Relaxed surfaces of Ce2InO2 (I4/mmm)

Miller indices refer to the conventional cell with roughly a = 4.0 Å, c = 13.4 Å. A slab's termination, or an adsorbate's site, needn't be the most stable one. Unless it was free, the lattice is the bulk crystal's, which may come from another functional.

A (001) slab (16 Ce, 8 In and 16 O atoms, net moment 1.6 μB), relaxed in r2SCAN:
40
Lattice="5.6785 0 0 0 11.3394 0 0 0 29.3501" pbc="T T F"
In 2.839 8.906 7.932
In 0 10.983 7.94
Ce 0 2.715 10.06
Ce 2.839 5.791 10.057
Ce 0 8.582 10.145
Ce 2.839 11.264 10.146
O 1.42 4.254 10.963
O 4.258 4.254 10.963
O 1.431 1.422 11.211
O 4.248 1.422 11.211
O 1.411 7.085 11.208
O 4.267 7.085 11.208
O 1.421 9.924 11.325
O 4.258 9.924 11.325
Ce 2.839 2.885 12.395
Ce 0 5.624 12.394
Ce 0 0.041 12.553
Ce 2.839 8.469 12.552
In 0 2.914 14.591
In 2.839 5.591 14.587
In 0 8.583 14.759
In 2.839 11.261 14.763
Ce 2.839 2.799 16.798
Ce 0 5.711 16.797
Ce 2.839 8.555 16.955
Ce 0 11.293 16.956
O 1.421 4.254 18.025
O 4.258 4.254 18.025
O 1.411 1.415 18.142
O 4.267 1.415 18.142
O 1.431 7.092 18.139
O 4.248 7.092 18.139
O 1.42 9.924 18.387
O 4.258 9.924 18.387
Ce 0 2.913 19.205
Ce 2.839 5.595 19.205
Ce 2.839 0.122 19.293
Ce 0 8.385 19.29
In 2.839 3.237 21.418
In 0 5.314 21.411

A (105) slab (20 Ce, 10 In and 20 O atoms), relaxed in r2SCAN with the first 20 atoms held:
50
Lattice="8.0244 0 0 -2.0217 12.1661 0 0 0 26.3719" pbc="T T F"
Ce 2.001 8.171 11.047
Ce 6.013 8.171 11.047
O 2.011 5.849 11.196
O 6.023 5.849 11.196
In -0.013 11.095 11.77
In 3.999 11.095 11.77
O 0.008 4.195 12.331
O 4.021 4.195 12.331
Ce 0.004 1.861 12.488
Ce 4.017 1.861 12.488
Ce 2.007 4.863 13.317
Ce 6.02 4.863 13.317
O 2.018 2.541 13.466
O 6.03 2.541 13.466
In -0.007 7.787 14.041
In 4.006 7.787 14.041
O 0.015 0.887 14.602
O 4.027 0.887 14.602
Ce 2.001 10.719 14.759
Ce 6.013 10.719 14.759
O -0.008 10.956 7.849
O 4.004 10.956 7.849
Ce -0.009 8.736 7.997
Ce 4.004 8.736 7.997
Ce 2.001 11.592 8.835
Ce 6.014 11.592 8.835
O 1.996 9.222 8.853
O 6.008 9.222 8.853
In 2.002 2.212 9.655
In 6.014 2.212 9.655
O -0.013 7.449 9.895
O 3.999 7.449 9.895
Ce 0.005 5.138 10.277
Ce 4.017 5.138 10.277
Ce 2.023 1.57 15.54
Ce 6.035 1.57 15.54
O 0.008 11.411 15.82
O 4.02 11.411 15.82
In 0.001 4.251 16.514
In 4.013 4.251 16.514
O 2.01 9.764 16.987
O 6.022 9.764 16.987
Ce 2.007 7.413 17.061
Ce 6.019 7.413 17.061
Ce 0.003 10.374 17.828
Ce 4.015 10.374 17.828
O 0.007 8.05 17.973
O 4.019 8.05 17.973
In -0.004 1.551 18.249
In 4.008 1.551 18.249
